Relaxed structures: amorphous Nb32Pb7Te61 oxide

A learned potential made each cell by melting and quenching, and DFT then relaxed it at 0 K.

A cell of the glass, with its volume free (Nb10O67Pb2Te20), relaxed in r2SCAN+rVV10:
99
Lattice="11.5291 0 0 0 11.5291 0 0 0 11.5291" pbc="T T T"
O 7.979 5.18 0.101
O 6.557 1.255 0.211
O 9.928 0.14 0.637
Nb 1.505 3.306 0.832
Te 8.935 8.066 1.057
Te 8.153 3.638 1.22
O 2.9 8.094 1.338
O 4.994 3.015 1.477
O 10.581 9.059 1.52
Te 11.445 10.752 1.453
O 3.563 10.852 1.628
O 2.39 4.857 1.801
O 2.466 1.994 1.908
O 7.771 9.212 2.035
O 0.101 3.545 2.205
O 9.27 4.661 2.41
O 9.322 2.115 2.494
Te 3.066 9.48 2.725
Te 4.097 1.459 2.774
O 1.235 9.781 2.964
O 10.695 11.376 3.137
Te 8.8 0.296 3.157
Te 2.478 5.857 3.328
O 4.357 5.801 3.403
O 8.83 7.395 3.499
Te 10.41 3.491 3.602
O 4.027 3.038 3.968
O 6.206 0.431 4.115
Te 7.622 8.705 4.091
O 2.953 0.83 4.239
O 8.743 10.153 4.44
O 0.648 2.257 4.476
O 6.769 3.211 4.525
O 11.332 5.174 4.526
Nb 5.447 4.552 4.555
O 2.217 4.602 4.731
O 6.747 5.969 4.675
O 8.813 1.166 4.86
Nb 2.295 2.537 5.083
Te 8.657 5.977 5.311
Nb 6.877 1.372 5.459
O 2.099 9.386 5.632
Te 0.562 10.516 5.556
O 8.236 7.766 5.956
O 10.804 9.201 5.996
O 4.546 7.942 6.085
O 4.756 4.691 6.189
Nb 0.468 5.127 6.305
O 1.618 6.724 6.332
O 5.283 1.973 6.482
O 2.509 1.301 6.634
O 10.391 6.51 6.619
O 10.416 3.881 6.695
O 1.586 3.6 6.766
O 7.061 11.513 6.771
O 7.966 5.157 6.944
Nb 2.819 8.05 6.869
O 0.605 11.092 7.329
O 8.004 2.512 7.388
Te 5.531 6.748 7.435
Pb 9.175 0.203 7.641
Nb 10.036 8.206 7.553
Te 9.107 3.913 8.048
Te 5.559 2.959 8.095
Pb 5.263 10.916 8.055
O 3.786 6.751 8.185
O 6.134 8.396 8.222
O 8.679 9.406 8.189
Te 1.997 1.962 8.317
O 2.568 9.149 8.336
O 0.49 5.463 8.436
O 3.632 2.928 8.55
O 11.412 8.772 8.614
O 10.334 2.326 8.943
O 8.944 7.089 8.92
O 2.474 0.277 9.148
O 5.787 1.398 9.075
Nb 1.087 10.335 9.231
O 6.427 6.21 9.457
Nb 7.611 8.19 9.549
Te 1.841 5.335 9.725
O 11.245 11.411 9.828
O 6.578 10.208 9.926
O 8.58 0.575 9.955
O 5.657 3.747 10.427
O 1.665 7.167 10.386
Nb 10.341 1.528 10.625
Te 3.181 8.221 10.927
O 8.87 9.061 10.928
O 1.61 9.645 10.886
O 4.106 6.522 11.038
O 0.719 4.678 11.082
O 2.974 3.345 11.162
Te 4.751 2.3 11.276
Te 6.004 5.812 11.305
Te 7.52 11.22 11.258
O 0.474 1.937 11.43
O 6.936 7.619 11.396
O 9.349 2.936 11.471

A cell of the glass, with its volume free (Nb10O66Pb3Te19), relaxed in r2SCAN+rVV10:
98
Lattice="11.5137 0 0 0 11.5137 0 0 0 11.5137" pbc="T T T"
O 9.548 9.124 0.154
Te 6.736 11.123 0.385
O 3.276 1.906 0.556
O 11.255 11.246 0.672
Te 5.719 3.833 0.891
O 3.083 10.097 0.911
O 4.272 5.045 1.024
O 8.343 6.657 1.005
O 0.985 8.351 0.987
O 5.702 7.509 1.201
O 1.162 5.556 1.336
O 8.611 0.023 1.421
Te 11.451 6.9 1.574
Te 9.923 10.197 1.639
O 5.897 0.592 1.745
Te 4.044 7.039 1.97
O 7.866 9.163 2.246
Te 3.668 1.269 2.283
O 6.557 4.457 2.472
Te 7.398 7.403 2.493
Te 0.068 2.223 2.748
O 4.581 2.81 2.776
O 4.069 8.824 2.925
O 1.915 1.806 3.163
Pb 7.768 1.148 3.449
O 10.658 0.787 3.501
O 4.703 6.233 3.526
O 9.212 6.979 3.516
O 0.408 7.318 3.457
O 11.255 3.533 4.044
Nb 5.406 4.481 4.216
Te 4.079 9.781 4.518
O 8.809 10.783 4.612
Te 10.466 7.739 4.675
O 5.941 9.213 4.737
O 6.498 2.981 4.929
O 3.825 4.154 4.943
O 6.15 0.425 5.523
O 8.859 1.847 5.543
O 6.343 5.572 5.499
O 3.108 8.593 5.531
Nb 9.98 0.196 5.717
O 10.531 6.308 5.817
O 11.44 10.382 5.925
O 11.36 1.715 6.007
Te 10.437 3.375 6.059
O 2.41 0.04 6.175
O 1.638 6.454 6.168
Te 3.491 6.494 6.327
Te 6.935 9.843 6.27
Pb 2.374 2.536 6.405
Te 6.614 1.977 6.513
O 7.481 8.006 6.625
O 0.519 4.104 6.903
Te 7.336 6.098 7.148
O 4.899 2.585 7.162
O 5.247 9.814 7.191
Te 1.385 10.395 7.162
O 9.101 11.39 7.335
O 3.51 4.803 7.455
Nb 0.288 6.189 7.619
O 5.604 6.339 7.917
O 3.299 7.51 7.941
O 6.83 4.142 8.017
O 9.934 2.698 8.07
O 11.174 7.932 8.092
O 0.457 0.091 8.338
O 10.203 5.288 8.301
Nb 5.015 4.198 8.48
O 3.89 0.337 8.566
O 6.962 10.94 8.823
Te 8.335 0.745 9.088
O 1.31 5.842 9.053
Nb 5.033 10.38 9.067
O 2.152 2.405 9.25
O 7.876 6.667 9.344
Te 10.841 3.741 9.357
Nb 4.283 7.407 9.536
O 3.362 9.436 9.554
Te 10.154 8.538 9.741
O 5.706 8.6 9.733
O 4.717 2.873 9.855
O 4.365 5.52 9.883
O 9.628 11.155 9.896
Nb 3.365 1.403 10.065
O 0.287 9.477 10.129
Nb 0.028 0.195 10.276
O 11.026 1.927 10.447
O 9.423 4.139 10.601
O 10.332 6.853 10.63
O 1.951 11.457 10.58
Nb 8.453 5.801 10.799
O 5.061 11.397 10.752
O 7.432 1.076 10.891
Pb 2.322 4.755 10.952
O 3.064 7.49 11.031
O 6.821 4.863 11.204
Nb 2.156 9.329 11.194

A cell of the glass, with its volume free (Nb10O65Pb2Te19), relaxed in r2SCAN+rVV10:
96
Lattice="11.4235 0 0 0 11.4235 0 0 0 11.4235" pbc="T T T"
O 8.459 9.723 0.097
O 7.682 1.281 0.295
Nb 9.544 1.881 0.366
Pb 11.389 10.139 0.424
O 8.816 6.572 0.549
O 8.891 3.82 0.721
Te 4.022 5.485 0.789
O 11.238 7.518 0.757
O 10.013 0.307 1.089
Te 6.886 9.599 1.171
O 4.597 0.549 1.47
Pb 3.059 8.724 1.734
O 1.929 10.987 1.682
O 4.613 4.088 1.887
O 7.113 5.458 1.925
O 4.929 6.939 2.045
O 11.081 4.969 2.129
O 10.144 2.389 2.322
Te 10.255 7.572 2.4
O 7.48 8.256 2.408
O 7.309 10.935 2.431
O 10.475 9.405 2.511
Te 6.454 1.431 2.62
Te 9.507 4.087 2.812
O 2.513 5.587 2.767
O 4.885 9.528 2.768
Te 2.448 0.76 3.02
Nb 6.496 6.7 3.091
Nb 0.994 5.255 3.616
O 0.289 7.15 3.586
O 6.337 3.266 3.669
O 0.767 0.915 3.863
O 7.996 1.456 3.88
Te 9.477 0.23 3.971
O 5.242 0.909 3.975
Te 4.6 3.881 4.001
O 1.582 3.425 4.199
O 2.964 10.756 4.193
O 5.269 5.591 4.402
O 10.583 4.11 4.492
O 7.956 6.037 4.452
Te 4.794 10.048 4.555
O 6.098 8.031 4.864
O 3.685 8.578 5.202
O 8.488 10.513 5.172
O 10.127 1.407 5.339
Nb 0.387 2.39 5.275
O 1.199 5.745 5.535
O 10.961 9.943 5.613
Te 9.412 8.852 5.865
O 5.087 3.298 6.019
Te 1.219 8.751 5.994
Te 7.711 5.162 6.093
Te 5.863 1.595 6.311
Te 4.967 7.397 6.282
O 1.56 1.512 6.417
O 4.249 0.681 6.55
O 11.095 7.741 6.707
Nb 11.282 5.431 6.799
O 9.371 5.747 6.776
O 11.398 3.573 6.853
O 1.814 10.274 6.948
O 6.747 6.458 7.006
O 5.3 8.908 7.404
O 2.293 7.72 7.456
O 8.805 9.279 7.573
Nb 2.567 0.46 7.752
O 6.221 2.012 8.149
O 3.207 5.217 8.295
O 0.501 5.784 8.473
O 3.117 2.223 8.643
O 3.783 10.72 8.789
O 1.172 0.465 9.014
Te 10.72 1.143 8.975
Te 2.31 6.664 9.024
O 7.694 11.28 9.024
Te 4.266 3.546 9.315
Nb 4.935 9.249 9.344
O 4.105 7.605 9.452
Nb 8.521 9.655 9.464
O 10.209 10.85 9.611
O 8.947 1.936 9.748
O 6.772 8.82 9.695
O 8.491 5.622 9.761
O 9.851 8.15 9.794
Nb 6.944 1.444 9.93
O 7.006 3.473 10.347
O 5.732 11.197 10.441
O 5.027 2.06 10.541
Te 10.115 6.494 10.613
O 11.183 1.906 10.668
O 3.273 4.105 10.842
Te 3.998 0.31 11.14
O 5.63 5.621 11.169
O 3.997 9.635 11.212
Nb 7.492 4.991 11.262

A cell of the glass, with its volume free (Nb10O65Pb2Te19), relaxed in r2SCAN+rVV10:
96
Lattice="11.3688 0 0 0 11.3688 0 0 0 11.3688" pbc="T T T"
O 8.553 7.552 0.127
O 5.506 3.389 0.167
O 0.121 5.062 0.153
O 5.939 11.343 0.248
O 8.106 3.122 0.304
Nb 9.871 3.554 0.443
Te 10.395 6.812 0.414
O 2.926 5.368 0.523
Nb 1.128 0.838 0.749
O 0.329 2.738 0.689
Te 3.514 7.434 0.743
O 9.215 5.347 0.836
O 4.227 9.462 1.193
O 9.665 9.737 1.157
Nb 1.618 4.298 1.253
O 1.766 10.485 1.293
O 7.027 9.222 1.483
O 6.851 1.628 1.858
O 2.491 2.649 1.921
Te 5.552 10.532 1.942
O 4.076 0.652 2.148
Te 6.791 5.575 2.059
O 11.151 0.531 2.228
O 2.389 7.663 2.209
O 9.603 2.784 2.274
Te 4.288 2.418 2.725
O 5.078 6.047 2.706
O 1.242 5.049 2.808
Nb 10.044 10.468 2.806
O 8.529 0.221 3.079
O 6.993 4.028 3.095
Te 2.135 9.816 3.119
Te 8.065 2.152 3.235
O 10.548 6.58 3.236
O 0.319 9.337 3.196
O 7.668 6.685 3.337
O 1.906 0.252 3.834
O 9.186 9.014 4.061
O 5.739 1.418 4.212
Te 0.754 6.524 4.344
O 3.466 2.491 4.496
Te 4.088 6.525 4.549
Nb 9.126 7.193 4.495
Te 0.597 1.419 4.648
O 10.615 0.101 4.831
O 5.044 8.079 4.849
O 9.21 4.976 4.903
O 0.605 4.881 5.32
O 4.993 5.105 5.409
O 1.824 9.168 5.374
O 10.844 7.256 5.613
Te 4.732 1.549 5.781
Te 6.746 9.547 5.957
O 10.771 2.525 6.173
Nb 10.294 4.319 6.192
O 1.586 0.919 6.253
Te 6.704 4.643 6.335
O 3.041 6.867 6.346
O 8.503 7.285 6.317
O 5.64 10.997 6.405
Te 10.241 10.05 6.542
O 5.959 2.87 6.588
O 8.372 10.525 6.639
Te 2.834 8.71 6.87
O 8.529 3.828 7.283
O 6.318 8.562 7.487
O 10.73 0.057 7.741
O 10.6 5.466 7.711
O 5.976 5.3 7.934
O 1.4 8.201 7.992
Te 1.104 1.123 8.097
Nb 9.564 7.02 8.094
O 9.946 8.909 8.166
O 3.122 1.53 8.251
Te 8.651 2.281 8.691
O 1.807 10.835 8.669
O 4.157 7.394 8.833
O 8.007 6.704 8.885
Pb 2.105 6.113 9.011
Nb 5.954 7.315 9.022
O 3.702 4.215 9.25
O 7.119 3.177 9.369
Te 3.841 0.421 9.628
O 5.255 1.67 9.727
O 9.94 3.114 9.838
Nb 5.382 4.174 9.776
O 10.595 6.954 9.887
Pb 0.517 9.359 9.938
O 8.076 0.997 10.194
O 6.371 8.597 10.302
O 5.768 5.894 10.406
O 0.121 0.372 10.756
O 2.188 7.801 10.824
O 2.747 1.181 10.949
Nb 6.695 1.806 11.218
Te 7.995 9.339 11.256

A cell of the glass, with its volume free (Nb10O65Pb2Te19), relaxed in r2SCAN+rVV10:
96
Lattice="11.443 0 0 0 11.443 0 0 0 11.443" pbc="T T T"
O 0.15 11.324 0.191
Te 7.234 6.9 0.264
O 0.352 8.579 0.341
Te 10.246 10.069 0.267
Te 7.599 1.092 0.561
O 5.429 6.629 0.676
O 2.741 0.847 0.797
O 11.15 4.044 0.856
Te 1.054 1.738 1.158
O 5.154 9.431 1.245
O 7.67 8.39 1.295
Nb 3.907 7.951 1.514
O 8.566 1.805 2.021
O 2.263 3.146 1.958
O 7.591 5.753 2.019
O 3.217 6.297 2.187
O 7.54 11.001 2.25
Te 6.747 4.088 2.382
O 2.549 9.058 2.364
Nb 6.483 9.456 2.584
Te 1.484 4.797 2.672
O 0.75 1.07 2.931
O 5.012 4.622 2.883
O 4.986 7.718 3.199
O 6.187 1.664 3.279
Te 9.986 7.186 3.278
O 0.356 6.882 3.53
Nb 7.843 0.989 3.845
O 0.292 3.665 3.757
O 7.386 8.366 3.877
O 5.471 10.398 3.909
Nb 4.259 6.092 4.044
Pb 4.092 1.605 4.138
O 7.573 3.933 4.065
Te 1.755 9.014 4.095
O 2.662 4.836 4.175
O 9.535 1.9 4.351
O 9.396 5.82 4.423
Nb 11.331 1.977 4.54
O 9.966 8.567 4.573
O 2.757 7.521 4.652
O 8.431 10.818 4.658
O 6.044 5.958 4.752
O 2.883 10.372 4.841
O 0.107 0.16 5.456
O 4.709 3.336 5.463
Nb 7.651 5.357 5.499
Nb 8.219 9.002 5.471
O 7.24 1.47 5.728
Te 4.76 9.777 5.666
O 4.838 0.258 6.049
O 7.868 7.151 6.147
O 4.071 6.118 6.219
O 0.077 2.71 6.286
Te 10.933 5.144 6.308
O 6.63 9.764 6.314
O 9.203 4.526 6.698
O 6.695 4.47 6.912
O 10.586 6.94 6.942
O 2.122 8.56 6.882
Te 2.383 6.646 6.974
Te 10.579 11.41 7.085
Te 4.857 3.883 7.194
O 9.044 9.382 7.195
Te 6.511 0.7 7.252
O 2.601 3.087 7.361
O 11.42 9.803 7.625
O 4.24 9.878 7.829
Te 2.372 10.221 7.903
O 5.492 2.177 7.951
O 0.315 4.643 7.971
O 0.386 0.91 8.134
Nb 1.092 2.744 8.222
O 8.193 1.546 8.289
Nb 10.112 8.224 8.33
Te 6.624 7.438 8.633
O 2.974 6.647 8.731
O 8.558 7.193 8.854
Te 8.49 3.192 9.123
O 0.243 7.465 9.147
O 2.484 1.279 9.348
O 10.302 2.92 9.445
O 6.097 5.81 9.356
O 2.076 9.531 9.606
O 9.97 9.411 9.946
O 1.305 3.544 10.039
O 6.587 8.319 10.293
Nb 1.458 7.879 10.521
Te 3.826 1.125 10.615
Te 11.348 4.741 10.609
Pb 3.938 5.259 10.566
O 7.933 2.719 10.92
O 4.413 2.841 10.877
O 8.894 0.087 11.125
O 1.359 5.984 11.106
O 3.271 7.779 11.201

A cell of the glass, with its volume free (Nb10O65Pb2Te19), relaxed in r2SCAN+rVV10:
96
Lattice="11.368 0 0 0 11.368 0 0 0 11.368" pbc="T T T"
Te 10.832 1.912 0.008
O 6.727 10.888 0.194
Te 5.57 1.072 0.251
O 7.283 2.054 0.438
O 7.038 4.741 0.421
O 4.378 3.516 0.477
Te 1.961 6.319 0.458
O 0.402 10.681 0.539
O 2.453 1.218 0.606
Te 5.281 5.123 1.025
O 2.78 7.826 1.093
Te 6.78 9.187 1.097
O 9.685 1.079 1.273
Te 9.841 5.966 1.319
Nb 2.625 3.007 1.412
O 0.278 6.692 1.399
O 4.98 9.133 1.611
O 2.691 5.103 1.716
Te 7.737 3.237 1.847
O 8.936 7.383 2.016
O 0.86 3.261 2.2
Te 0.361 9.81 2.25
O 9.606 10.054 2.404
O 2.407 10.242 2.357
O 6.012 3.589 2.508
O 3.343 2.424 2.949
O 10.063 4.984 2.919
Nb 3.532 8.743 3.019
O 7.059 9.867 3.01
O 7.685 1.55 3.073
Nb 9.455 0.753 3.156
O 0.214 0.032 3.299
O 10.208 2.294 3.628
O 4.496 6.933 3.618
O 1.907 7.925 3.612
Nb 0.138 3.942 3.886
Te 8.58 9.068 3.895
Pb 2.256 0.614 4.385
O 0.986 5.532 4.393
O 10.736 8.308 4.44
O 3.821 9.565 4.588
O 7.541 4.112 4.741
O 9.074 10.819 4.672
Pb 5.88 2.505 4.758
Te 3.787 5.685 4.825
O 1.069 2.591 4.996
Nb 0.787 7.464 5.126
O 10.463 3.905 5.576
O 6.763 0.603 5.806
O 7.537 9.4 5.791
O 7.297 6.762 5.938
O 2.803 6.864 5.88
Te 8.305 5.174 6.05
O 5.141 7.955 6.036
O 1.511 9.042 6.115
O 9.618 1.225 6.236
O 5.094 5.093 6.171
Nb 11.047 2.36 6.525
O 0.784 0.523 6.621
Nb 8.179 11.248 6.588
O 11.291 6.739 6.757
Nb 3.551 8.708 6.816
Nb 6.683 8.285 7.108
O 5.175 2.689 7.329
O 2.995 10.597 7.373
O 7.347 4.431 7.528
O 9.944 10.103 7.573
Te 1.098 10.411 7.713
O 0.97 2.88 7.884
O 9.87 3.198 7.994
O 7.876 1.135 8.142
Te 5.33 4.59 8.065
O 5.136 9.159 8.134
O 7.465 9.997 8.129
O 3.347 4.845 8.179
O 8.407 7.681 8.163
O 2.905 7.845 8.242
Te 10.629 6.217 8.426
O 5.732 6.752 8.446
Te 4.654 1.155 8.486
Te 9.116 9.23 9.023
O 3.293 2.267 9.127
Nb 2.046 3.806 9.056
O 0.836 5.447 9.075
Te 8.55 2.54 9.151
O 10.794 7.896 9.294
O 1.459 0.164 9.552
Te 4.766 7.778 9.767
O 9.811 1.213 9.891
O 5.891 1.808 9.859
O 4.253 0.032 10.339
O 6.395 8.243 10.637
O 4.582 5.95 10.732
O 1.741 3.671 10.887
Te 2.33 10.896 11.096
O 9.904 3.507 11.282
